Relaxed surfaces of Li8BaPt4 (I4/mmm)

Miller indices refer to the conventional cell with roughly a = 9.0 Å, c = 5.5 Å. A slab's termination, or an adsorbate's site, needn't be the most stable one. Unless it was free, the lattice is the bulk crystal's, which may come from another functional.

A (110) slab (4 Ba, 32 Li and 16 Pt atoms), relaxed in r2SCAN with the first 18 atoms held:
52
Lattice="5.4341 0 0 0 12.6539 0 0 0 28.4539" pbc="T T F"
Ba 0 0 12.715
Pt 1.359 3.163 12.715
Pt 4.076 3.163 12.715
Ba 2.717 6.327 12.715
Pt 1.359 9.49 12.715
Pt 4.076 9.49 12.715
Li 2.717 1.512 14.227
Li 0 4.815 14.227
Li 0 7.839 14.227
Li 2.717 11.142 14.227
Li 0 2.17 14.885
Li 2.717 4.157 14.885
Li 2.717 8.497 14.885
Li 0 10.484 14.885
Pt 1.359 0 15.878
Pt 4.076 0 15.878
Pt 1.359 6.327 15.878
Pt 4.076 6.327 15.878
Li 2.717 6.344 7.632
Li 0 12.636 7.632
Li 2.717 1.616 8.308
Li 0 4.711 8.308
Li 0 7.954 8.308
Li 2.717 11.027 8.308
Pt 1.368 6.33 9.724
Pt 4.066 6.33 9.724
Pt 1.349 12.651 9.724
Pt 4.085 12.651 9.724
Li 0 2.189 10.239
Li 2.717 4.138 10.239
Li 2.717 8.52 10.239
Li 0 10.461 10.239
Li 2.717 1.582 11.2
Li 0 4.745 11.2
Li 0 7.91 11.201
Li 2.717 11.071 11.201
Li 2.717 2.08 16.898
Li 0 4.247 16.898
Li 0 8.467 16.891
Li 2.717 10.514 16.891
Li 0 1.457 17.548
Li 2.717 4.87 17.548
Li 2.717 7.841 17.503
Li 0 11.14 17.503
Pt 1.359 9.49 18.829
Pt 4.076 9.49 18.829
Pt 1.359 3.163 18.89
Pt 4.076 3.163 18.89
Ba 0 6.423 19.306
Ba 2.717 12.558 19.306
Li 0 2.495 20.865
Li 2.717 3.832 20.865

A (110) slab (2 Ba, 16 Li and 8 Pt atoms), relaxed in r2SCAN with the first 11 atoms held:
26
Lattice="5.4341 0 0 2.717 6.3269 0 0 0 26.9418" pbc="T T F"
Li 2.717 1.512 11.203
Li 5.434 4.815 11.203
Ba 0 0 12.715
Pt 1.359 3.163 12.715
Pt 4.076 3.163 12.715
Li 2.717 1.512 14.227
Li 5.434 4.815 14.227
Li 5.434 2.17 14.885
Li 2.717 4.157 14.885
Pt 1.359 0 15.878
Pt 4.076 0 15.878
Li 5.434 1.411 7.874
Li 2.717 4.916 7.874
Li 2.717 1.718 8.387
Li 5.434 4.609 8.387
Pt 1.33 0 9.619
Pt 4.104 0 9.619
Li 5.434 2.259 10.436
Li 2.717 4.068 10.436
Li 2.717 2.145 16.899
Li 5.434 4.182 16.899
Li 5.434 1.513 17.506
Li 2.717 4.814 17.506
Pt 1.359 3.163 18.836
Pt 4.076 3.163 18.836
Ba 2.717 0 19.235

A (100) slab (3 Ba, 24 Li and 12 Pt atoms), relaxed in r2SCAN with the first 13 atoms held:
39
Lattice="5.4341 0 0 0 8.9476 0 0 0 27.8169" pbc="T T F"
Ba 0 0 12.374
Li 2.717 2.138 12.374
Li 0 3.069 12.374
Li 0 5.878 12.374
Li 2.717 6.809 12.374
Li 2.717 4.474 13.778
Li 2.717 0 14.512
Pt 1.359 2.237 14.611
Pt 4.076 2.237 14.611
Pt 1.359 6.711 14.611
Pt 4.076 6.711 14.611
Li 0 4.474 14.709
Li 0 0 15.443
Li 0 2.151 7.902
Li 0 6.796 7.902
Ba 2.717 4.474 8.082
Li 2.717 1.282 8.156
Li 2.717 7.665 8.156
Li 0 0 9.295
Li 0 4.474 10.014
Pt 1.355 2.259 10.083
Pt 4.079 2.259 10.083
Pt 1.355 6.688 10.083
Pt 4.079 6.688 10.083
Li 2.717 0 10.389
Li 2.717 4.474 11.054
Li 2.717 1.403 16.928
Li 0 2.291 16.863
Ba 2.717 4.474 16.938
Li 0 6.656 16.863
Li 2.717 7.545 16.928
Li 0 0 18.862
Pt 1.375 2.294 18.952
Pt 4.059 2.294 18.952
Pt 1.375 6.654 18.952
Pt 4.059 6.654 18.952
Li 0 4.474 19.295
Li 2.717 0 19.654
Li 2.717 4.474 20.148

A (310) slab (4 Ba, 32 Li and 16 Pt atoms), relaxed in r2SCAN with the first 18 atoms held:
52
Lattice="5.4341 0 0 2.717 14.1475 0 0 0 26.524" pbc="T T F"
Pt 1.359 2.829 11.468
Pt 4.076 2.829 11.468
Li 2.717 11.236 11.912
Li 5.434 4.983 12.082
Li 5.434 12.119 12.207
Li 5.434 9.459 12.801
Ba 0 0 12.883
Pt 1.359 7.074 12.883
Pt 4.076 7.074 12.883
Li 2.717 4.688 12.965
Li 2.717 2.029 13.559
Li 2.717 9.165 13.684
Li 5.434 2.912 13.853
Pt 4.076 11.318 14.298
Pt 6.793 11.318 14.298
Li 5.434 5.577 14.742
Li 5.434 13.471 14.911
Li 2.717 6.46 15.036
Li 5.434 7.096 7.397
Li 2.717 13.33 7.995
Li 5.434 13.567 8.242
Pt 4.049 8.478 8.929
Pt 6.819 8.478 8.929
Li 2.717 10.706 8.981
Li 2.717 2.385 9.197
Li 5.434 3.558 9.425
Li 5.434 10.568 9.585
Li 5.434 0.967 9.932
Ba 2.717 5.821 10.009
Pt 4.052 12.767 10.118
Pt 6.816 12.767 10.118
Li 5.434 7.726 10.801
Li 2.717 0.626 10.939
Li 2.717 8.629 11.096
Pt 1.343 1.418 15.678
Pt 4.091 1.418 15.678
Li 2.717 3.704 15.814
Ba 5.434 8.529 15.766
Li 2.717 13.19 15.945
Li 2.717 10.519 16.404
Li 5.434 3.492 16.647
Li 5.434 11.48 16.922
Pt 1.322 5.698 17.067
Pt 4.112 5.698 17.067
Li 2.717 0.373 17.542
Li 5.434 1.041 17.844
Li 2.717 7.689 17.94
Pt 4.104 9.743 18.325
Pt 6.764 9.743 18.325
Li 5.434 7.439 18.816
Li 2.717 11.74 19.041
Ba 2.717 4.082 19.081

A (211) slab (4 Ba, 32 Li and 16 Pt atoms), relaxed in r2SCAN with the first 20 atoms held:
52
Lattice="6.8857 0 0 -3.2164 9.8044 0 0 0 28.518" pbc="T T F"
Li -0.15 5.869 12.227
Li -1.222 9.058 12.321
Li 4.424 0.476 12.492
Li 0.317 1.387 13.262
Pt 1.299 3.814 13.333
Ba 4.741 3.814 13.333
Pt 3.133 8.717 13.333
Li 2.28 6.241 13.404
Li -1.827 7.153 14.174
Li 0.603 8.375 14.344
Li 2.747 1.76 14.438
Pt 5.277 0.819 14.944
Pt 0.226 5.721 14.944
Li -2.294 9.683 15.45
Li -0.15 3.068 15.543
Li 2.28 4.29 15.714
Li 5.059 5.202 16.484
Pt 4.205 2.726 16.555
Pt -0.846 7.629 16.555
Ba 2.597 7.629 16.555
Li 4.491 4.164 7.814
Li 4.433 0.699 7.895
Li 0.544 5.297 8.622
Pt -0.547 2.801 8.743
Pt 1.409 7.931 8.797
Li 2.039 2.427 9.06
Li 3.355 6.417 9.283
Ba -3.109 9.758 9.852
Li -0.729 7.31 9.958
Pt 3.396 0.02 10.19
Li 4.412 2.394 10.222
Pt 5.255 4.859 10.171
Li 0.31 3.331 11.006
Li 2.667 4.611 11.069
Li 1.744 7.818 11.255
Pt 2.358 1.925 11.738
Pt 4.223 6.808 11.731
Li 3.379 0.269 16.653
Li 6.075 1.122 17.424
Li 1.681 2.44 17.552
Li 0.615 5.536 17.62
Pt -1.835 9.58 18.126
Pt 3.173 4.53 18.263
Li 5.619 3.586 18.593
Li -2.179 6.823 18.673
Li 0.124 8.031 19.015
Pt 2.217 6.696 19.439
Pt 0.274 1.796 19.556
Ba 3.429 1.589 19.936
Li 3.339 9.017 19.983
Li 1.086 4.33 20.056
Li 3.9 5.295 20.684
